Relaxed structures from a DFT study of interstitial H near the interface of HfO2/SiO2 on Si0.75Ge0.25(001) strained to Si

They can include metastable forms and reference structures, such as a clean host or a free molecule. Learned potentials proposed many of the starting structures, and made any amorphous part.

A periodic cell (Ge44H8Hf66O260Si200), relaxed in HSE06:
578
Lattice="10.8885 10.8885 0 -10.8885 10.8885 0 1.0626 -0.3853 38.1647" pbc="T T T"
O -2.568 8.128 0.149
O -8.043 13.644 0.099
O 2.845 13.644 0.099
O -2.568 19.017 0.149
Si -1.41 9.265 0.213
Si -6.843 14.743 0.236
Si 4.045 14.743 0.236
Si -1.41 20.154 0.213
Si 1.598 1.741 0.339
Si 2 7.06 0.299
Si -6.818 9.387 0.291
Si 4.071 9.387 0.291
Si 1.598 12.629 0.339
Si 2 17.948 0.299
Si -3.68 6.98 0.413
Si -3.68 17.869 0.413
Si -1.753 3.561 0.505
Si -3.394 12.684 0.507
Si 7.495 12.684 0.507
Si -1.753 14.45 0.505
Si 0.249 8.137 1.512
Si 0.249 19.026 1.512
Si 3.062 5.5 1.645
Ge -5.299 8.18 1.641
Ge 5.589 8.18 1.641
Ge -8.061 10.941 1.556
Si -2.38 10.931 1.646
Ge 2.828 10.941 1.556
Si 8.509 10.931 1.646
Si -5.214 13.661 1.626
Si 5.675 13.661 1.626
Si 3.062 16.388 1.645
Ge -2.584 5.384 1.745
Ge -2.584 16.272 1.745
Ge 0.064 2.752 1.772
Ge 0.064 13.641 1.772
Si -6.593 12.257 2.944
Si 4.296 12.257 2.944
Ge 1.551 4.211 3.004
Si -1.074 6.783 2.962
Si -9.371 9.522 2.979
Si 1.517 9.522 2.979
Ge -3.874 9.611 2.982
Ge 7.014 9.611 2.982
Ge 1.551 15.099 3.004
Si -1.074 17.671 2.962
Si -3.977 4.093 3.144
Si -6.556 6.8 3.112
Si 4.332 6.8 3.112
Si -3.977 14.981 3.144
Si -1.124 1.288 3.178
Si -1.124 12.176 3.178
Ge -2.483 8.151 4.349
Ge -2.483 19.04 4.349
Si -2.545 2.712 4.428
Si 0.194 5.504 4.444
Si -7.979 8.198 4.373
Si 2.91 8.198 4.373
Si -5.28 10.929 4.384
Si 5.609 10.929 4.384
Ge -7.958 13.619 4.359
Si -2.545 13.601 4.428
Ge 2.931 13.619 4.359
Si 0.195 16.393 4.444
Si -5.243 5.472 4.521
Si 5.645 5.472 4.521
Si -10.632 10.841 4.477
Si 0.256 10.841 4.477
Si 1.586 1.365 5.806
Si -1.161 4.093 5.782
Si 4.255 4.102 5.785
Si -3.849 6.828 5.825
Si 7.039 6.828 5.825
Si 1.563 6.853 5.753
Si -6.608 9.546 5.771
Si -1.148 9.514 5.774
Si 4.281 9.546 5.771
Si -3.915 12.256 5.753
Si 1.586 12.254 5.806
Si 6.973 12.256 5.753
Si -1.161 14.981 5.782
Si 4.255 14.991 5.785
Si 1.563 17.741 5.753
Si -1.148 20.403 5.774
Ge -2.535 10.888 7.134
Ge 8.353 10.888 7.134
Ge -5.279 13.606 7.147
Ge 5.61 13.606 7.147
Si 0.206 2.731 7.16
Si -2.485 5.469 7.175
Ge 2.901 5.478 7.16
Ge 0.18 8.147 7.173
Si -5.234 8.194 7.166
Si 5.655 8.194 7.166
Si -7.927 10.928 7.169
Si 2.961 10.928 7.169
Si 0.206 13.619 7.16
Si -2.485 16.357 7.175
Ge 2.901 16.366 7.16
Ge 0.18 19.035 7.173
Si -1.155 1.367 8.519
Ge -3.896 4.119 8.544
Si 1.537 4.104 8.547
Si -6.573 6.815 8.537
Si 4.315 6.815 8.537
Ge -9.324 9.568 8.546
Ge 1.564 9.568 8.546
Si -1.155 12.255 8.519
Ge -3.896 15.008 8.544
Si 1.537 14.992 8.547
Si -1.168 6.796 8.597
Si -3.884 9.535 8.559
Si 7.004 9.535 8.559
Si -6.599 12.257 8.585
Si 4.289 12.257 8.585
Si -1.168 17.685 8.597
Si 2.942 2.792 9.898
Si 0.203 5.445 9.949
Si -5.265 5.469 9.945
Si 5.623 5.469 9.945
Si -2.533 8.183 9.939
Si 8.356 8.183 9.939
Si -5.202 10.914 9.933
Si 0.14 10.892 9.91
Si 5.687 10.914 9.933
Si 11.029 10.892 9.91
Ge -2.532 13.583 9.949
Ge 8.357 13.583 9.949
Si 2.942 13.68 9.898
Si 0.203 16.333 9.949
Ge -7.926 8.171 9.953
Ge 2.962 8.171 9.953
Si 1.547 1.395 11.126
Si 1.547 12.283 11.126
Si -1.189 4.11 11.281
Si -3.91 6.83 11.277
Si 1.558 6.804 11.325
Si 6.978 6.83 11.277
Si -1.2 9.543 11.347
Si 9.689 9.543 11.347
Si -6.516 9.555 11.284
Si 4.372 9.555 11.284
Si -1.189 14.999 11.281
Si 1.558 17.693 11.325
Si 4.301 4.112 11.353
Si -3.892 12.228 11.396
Si 6.997 12.228 11.396
Si 4.301 15.001 11.353
Ge 0.166 2.655 12.543
Ge -7.936 10.99 12.5
Ge 2.952 10.99 12.5
Ge 0.166 13.543 12.543
Ge -2.565 5.474 12.682
Si 2.972 5.534 12.703
Ge -5.206 8.188 12.748
Si 0.2 8.178 12.675
Ge 5.683 8.188 12.748
Ge -2.565 16.363 12.682
Si 2.972 16.422 12.703
Si 0.2 19.066 12.675
Si -2.556 10.86 12.798
Si 8.332 10.86 12.798
Si -5.235 13.619 12.758
Si 5.653 13.619 12.758
Ge 1.559 4.073 13.88
Si -9.25 9.59 13.866
Si 1.638 9.59 13.866
Ge 1.559 14.961 13.88
Si -1.156 6.847 14.066
Si -6.609 12.218 14.065
Si -1.125 12.202 14.06
Si 4.279 12.218 14.065
Si 9.764 12.202 14.06
Si -3.912 14.991 14.148
Si 6.976 14.991 14.148
Si -1.156 17.735 14.066
Si -6.657 6.913 14.184
Si 4.232 6.913 14.184
Ge -3.857 9.518 14.347
Ge 7.031 9.518 14.347
Si 2.631 2.497 15.227
Si 0.013 5.207 15.219
Si 2.632 13.385 15.227
Si 0.013 16.095 15.219
Si 0.543 0.172 15.291
Si -2.19 2.965 15.309
Si -7.637 8.771 15.342
Si 3.251 8.771 15.342
Si 0.543 11.06 15.291
Si -2.19 13.853 15.309
Si -5.049 5.755 15.446
Si 5.839 5.755 15.446
Si -5.839 10.42 15.384
Si 5.049 10.42 15.384
Si -2.64 7.824 15.627
Si 8.249 7.824 15.627
O 1.557 1.374 15.728
O 1.557 12.263 15.728
O -1.088 4.098 15.777
O -1.088 14.987 15.777
O -3.826 6.742 15.887
O 7.062 6.742 15.887
H 0.77 5.815 16.331
H 0.77 16.703 16.331
O 3.055 3.289 16.577
O -2.732 13.088 16.648
O 8.157 13.088 16.648
O 3.055 14.177 16.577
O 0.302 10.242 16.695
O 0.302 21.13 16.695
O 2.475 8.651 16.814
H -5.599 10.847 16.792
H 5.289 10.847 16.792
O 2.475 19.539 16.814
O 5.125 5.39 16.864
O 5.125 16.278 16.864
O -1.989 8.064 17.12
O -1.989 18.953 17.12
Si 1.277 9.363 17.669
Si 1.277 20.251 17.669
Si 2.584 3.377 18.118
Si 2.584 14.265 18.118
O -4.423 14.42 18.065
O 6.465 14.42 18.065
O 1.065 3.979 18.231
O -0.847 5.911 18.168
Si -3.032 13.599 18.151
Si 7.857 13.599 18.151
O 1.065 14.867 18.231
O -0.847 16.8 18.168
Si 5.311 4.641 18.273
Si 5.311 15.529 18.273
Si -1.097 7.498 18.359
O 0.332 8.251 18.367
Si -1.097 18.387 18.359
O 0.333 19.14 18.367
O -1.668 3.471 18.63
O -1.668 14.36 18.63
O -8.224 12.793 18.749
O 2.664 12.793 18.749
O 3.821 4.214 18.781
Si -0.39 4.485 18.805
O -8.928 10.265 18.825
O 1.96 10.265 18.825
O 3.821 15.103 18.781
Si -0.39 15.373 18.805
O -3.417 12.376 19.11
O 7.472 12.376 19.11
O -4.949 5.564 19.447
O 5.939 5.564 19.447
Si -8.835 11.639 19.678
Si 2.053 11.639 19.678
O -1.869 7.745 19.791
O -1.869 18.634 19.791
O 0.548 1.251 20.046
O 0.548 12.14 20.046
O -4.233 10.071 20.13
O 6.656 10.071 20.13
O -0.18 4.709 20.378
Si -3.365 11.43 20.404
Si 7.523 11.43 20.404
O -0.18 15.597 20.378
O -1.775 11.134 20.614
O 9.113 11.134 20.614
Si -4.517 5.183 20.962
O -7.975 11.46 21.026
O 2.914 11.46 21.026
Si -4.517 16.071 20.962
Si -0.51 1.02 21.217
O -3.078 4.528 21.246
Si -0.51 11.909 21.217
O -3.078 15.417 21.246
Si -1.699 7.98 21.387
Si -1.699 18.869 21.387
Hf -4.9 8.791 21.453
Hf 5.988 8.791 21.453
O -5.624 15.049 21.594
O 5.264 15.049 21.594
O -4.524 6.654 21.663
O 6.365 6.654 21.663
O 3.235 5.759 21.832
O -0.541 8.939 21.782
O -3.834 12.097 21.789
O 7.055 12.097 21.789
O 3.235 16.647 21.832
O -0.541 19.828 21.782
Hf -1.188 4.454 21.987
O -6.743 8.226 22.042
O 4.145 8.226 22.042
Hf -1.188 15.343 21.987
O -0.866 2.404 22.058
O -0.866 13.293 22.058
O -1.582 6.566 22.23
O -3.047 8.551 22.198
O 7.841 8.551 22.198
O -1.582 17.455 22.23
O 2.842 3.146 22.331
O 1.55 7.706 22.313
O 2.842 14.035 22.331
O 1.55 18.594 22.313
Si 3.875 4.369 22.355
Si 3.874 15.257 22.355
O 0.148 0.273 22.497
Si 3.008 7.188 22.534
O 0.148 11.162 22.497
Si 3.008 18.077 22.534
O -5.481 10.252 22.735
O 5.408 10.252 22.735
Hf -7.764 11.922 22.934
Hf 3.125 11.922 22.934
O 0.377 4.8 23.31
Hf 0.692 9.233 23.294
O 0.377 15.689 23.31
Hf 0.692 20.122 23.294
O -8.3 9.957 23.445
O 2.588 9.957 23.445
Hf -3.323 6.629 23.486
Hf -3.323 17.517 23.486
Hf -4.319 11.733 23.68
Hf 6.569 11.733 23.68
O -6.008 12.82 23.732
O 4.88 12.82 23.732
O 1.575 1.818 23.881
O 1.575 12.706 23.881
O 3.83 4.599 24.009
O -4.429 5.004 23.987
O 3.83 15.487 24.009
O -4.429 15.893 23.987
Hf -0.461 1.54 24.111
O -2.045 4.86 24.106
Hf -0.461 12.428 24.111
O -2.045 15.748 24.106
O 3.34 7.209 24.206
O -5.018 7.602 24.209
O 5.87 7.602 24.209
O -2.492 12.868 24.161
O 8.396 12.868 24.161
O 3.34 18.097 24.206
Hf 1.833 3.828 24.336
Hf -6.452 9.19 24.287
Hf 4.437 9.19 24.287
Hf 1.833 14.716 24.336
O 0.564 7.825 24.823
O 0.564 18.713 24.823
Hf -0.474 6.029 24.889
O -2.171 7.434 24.942
O -0.256 10.609 24.896
O 10.632 10.609 24.896
Hf -0.474 16.917 24.889
O -2.171 18.322 24.942
O -4.677 10.151 25.052
O 6.212 10.151 25.052
Hf 5.031 5.913 25.152
O -7.185 11.216 25.229
O 3.703 11.216 25.229
Hf -3.4 14.491 25.176
Hf 7.488 14.491 25.176
Hf 5.031 16.801 25.152
O 0.106 3.06 25.419
O 0.106 13.949 25.419
O 1.365 5.48 25.615
O 1.365 16.369 25.615
O -4.324 12.561 25.685
O 6.564 12.561 25.685
Hf -6.362 13.071 25.866
Hf 4.527 13.071 25.866
O 2.704 3.003 26.051
O 2.704 13.891 26.051
O -5.314 14.891 26.093
O 5.574 14.891 26.093
Hf 2.147 7.311 26.171
O -7.189 8.769 26.186
O 3.7 8.769 26.186
Hf 2.147 18.2 26.171
O -4.2 6.263 26.49
O 6.689 6.263 26.49
O 3.744 6.021 26.669
O -2.287 9.76 26.68
O 8.602 9.76 26.68
O 3.744 16.909 26.669
O -1.111 5.991 26.765
O -1.111 16.879 26.765
Hf -2.596 7.573 26.942
Hf 8.293 7.573 26.942
Hf -0.368 10.422 26.95
Hf 10.52 10.422 26.95
Hf -4.07 10.638 26.913
Hf 6.819 10.638 26.913
O 1.45 0.767 27.019
O 1.273 9.115 27.034
O 1.45 11.655 27.019
O 1.273 20.003 27.034
O -2.912 3.747 27.071
Hf -7.876 10.464 27.072
Hf 3.012 10.464 27.072
O -2.912 14.636 27.071
O -0.966 1.45 27.203
O -0.966 12.338 27.203
Hf 0.929 2.705 27.319
Hf 0.929 13.593 27.319
O -6.204 11.782 27.508
O 4.684 11.782 27.508
O -4.391 8.818 27.721
O 6.497 8.818 27.721
Hf -4.386 4.912 28.058
Hf -4.386 15.8 28.058
O 1.933 6.893 28.227
O -0.921 7.926 28.18
O 1.933 17.782 28.227
O -0.921 18.815 28.18
O -3.635 12.021 28.34
O 7.253 12.021 28.34
O -0.51 3.907 28.361
O -0.51 14.795 28.361
O 2.234 3.777 28.48
Hf -2.023 13.379 28.54
Hf 8.865 13.379 28.54
O 2.234 14.665 28.48
O -5.988 14.563 28.631
O 4.901 14.563 28.631
Hf 3.371 5.461 28.653
O -2.871 6.167 28.706
Hf 3.371 16.35 28.653
O -2.871 17.055 28.706
Hf -0.939 5.851 28.906
Hf -0.939 16.739 28.906
O -5.679 6.391 29.006
O 5.209 6.391 29.006
O -8.124 9.709 29.034
O 2.765 9.709 29.034
O -0.274 10.32 29.029
O 10.614 10.32 29.029
Hf 0.824 8.502 29.136
Hf 0.824 19.391 29.136
Hf -5.3 12.763 29.361
Hf 5.588 12.763 29.361
O 0.914 1.86 29.52
O 0.914 12.749 29.52
Hf -5.126 8.328 29.551
Hf 5.762 8.328 29.551
O -3.598 14.346 29.569
O 7.291 14.346 29.569
O -5.491 10.478 29.808
O 5.397 10.478 29.808
O -7.165 12.389 30.057
O 3.724 12.389 30.057
O 0.169 6.928 30.271
O 0.169 17.817 30.271
Hf 2.349 2.962 30.362
O -1.629 12.749 30.427
O 9.259 12.749 30.427
Hf 2.349 13.85 30.362
O 2.886 5.097 30.535
O -3.515 8.21 30.535
O 7.373 8.21 30.535
O 2.886 15.985 30.535
Hf -7.285 10.359 30.683
Hf 3.603 10.359 30.683
Hf -0.003 11.365 30.742
Hf 10.886 11.365 30.742
O -1.351 4.636 30.916
O -1.351 15.525 30.916
O 0.895 9.348 31.044
O 0.895 20.237 31.044
O -6.48 8.475 31.057
O 4.408 8.475 31.057
O -5.039 13.373 31.404
O 5.849 13.373 31.404
Hf -2.966 14.118 31.558
Hf 7.923 14.118 31.558
O 1.941 0.835 31.76
O 1.059 3.675 31.824
O 1.941 11.724 31.76
O 1.059 14.564 31.824
Si -0.31 4.483 32.129
Si -3.178 8.4 32.1
Si 7.71 8.4 32.1
Si -0.31 15.371 32.129
O 3.506 3.378 32.22
O -3.819 4.912 32.245
O 3.506 14.267 32.22
O -3.819 15.801 32.245
Hf 0.268 7.854 32.302
Hf 0.268 18.742 32.302
O 2.395 7.203 32.42
O -1.72 7.837 32.357
O -1.013 10.977 32.437
O 9.876 10.977 32.437
O 2.395 18.092 32.42
O -1.72 18.725 32.357
O -3.425 9.943 32.484
O 7.464 9.943 32.484
Hf 2.512 5.177 32.617
Hf 2.512 16.065 32.617
Si -6.064 13.477 32.672
Si 4.825 13.477 32.672
O 0.349 5.8 32.774
O -3.077 12.585 32.795
O 7.811 12.585 32.795
O 0.349 16.688 32.774
O -4.384 7.58 32.914
O 6.505 7.58 32.914
O -7.679 9.83 32.86
O 3.21 9.83 32.86
O -6.643 11.998 33.038
O 4.246 11.998 33.038
O 4.73 5.944 33.103
Hf -6.836 7.943 33.122
Hf 4.053 7.943 33.122
Si -2.48 11.127 33.088
Si 8.408 11.127 33.088
Si -8.15 11.352 33.149
Si 2.739 11.352 33.149
O 4.73 16.832 33.103
O -1.117 3.573 33.238
O -1.117 14.461 33.238
Si -4.511 5.931 33.251
Si 6.377 5.931 33.251
O -5.465 14.188 34.011
O 5.424 14.188 34.011
O 0.294 8.703 34.095
O 0.294 19.591 34.095
O 1.916 0.774 34.464
O 1.916 11.663 34.464
O 2.44 5.191 34.577
O 2.44 16.079 34.577
O -3.703 5.834 34.664
O -2.626 10.943 34.71
O 8.262 10.943 34.71
O -3.703 16.723 34.664
Si -0.907 3.418 34.897
Si -0.907 14.306 34.897
O 3.417 7.599 34.977
O 3.417 18.487 34.977
O 0.619 2.87 35.24
O 0.619 13.759 35.24
O -1.263 4.892 35.438
O -1.627 7.447 35.409
O -2.093 13.372 35.429
O 8.796 13.372 35.429
O -1.263 15.781 35.438
O -1.627 18.336 35.409
O 3.483 2.517 35.494
Si -0.133 8.122 35.528
O 3.483 13.406 35.494
Si -5.781 13.664 35.538
Si 5.107 13.664 35.538
Si -0.133 19.01 35.528
Si 1.953 1.941 35.597
Si -2.404 6.046 35.626
Si 2.441 6.438 35.599
Si 1.953 12.829 35.597
Si -2.404 16.934 35.626
Si 2.441 17.327 35.599
Si -3.085 12.114 35.721
Si 7.804 12.114 35.721
O -4.694 12.441 35.664
O 6.194 12.441 35.664
O 0.936 6.967 35.881
O 0.936 17.855 35.881
O -0.076 9.189 36.782
O -5.45 14.651 36.795
O 5.439 14.651 36.795
O -0.076 20.077 36.782
O 1.866 1.241 37.053
O 2.842 5.866 37.07
O -3.023 5.979 37.123
O 1.866 12.13 37.053
O 2.843 16.754 37.07
O -3.023 16.867 37.123
H -5.107 9.577 37.249
H 5.781 9.577 37.249
O -2.78 11.654 37.228
O 8.109 11.654 37.228
H -0.201 3.615 37.35
H -0.201 14.503 37.35
O -6.869 7.907 37.985
O 4.02 7.906 37.985
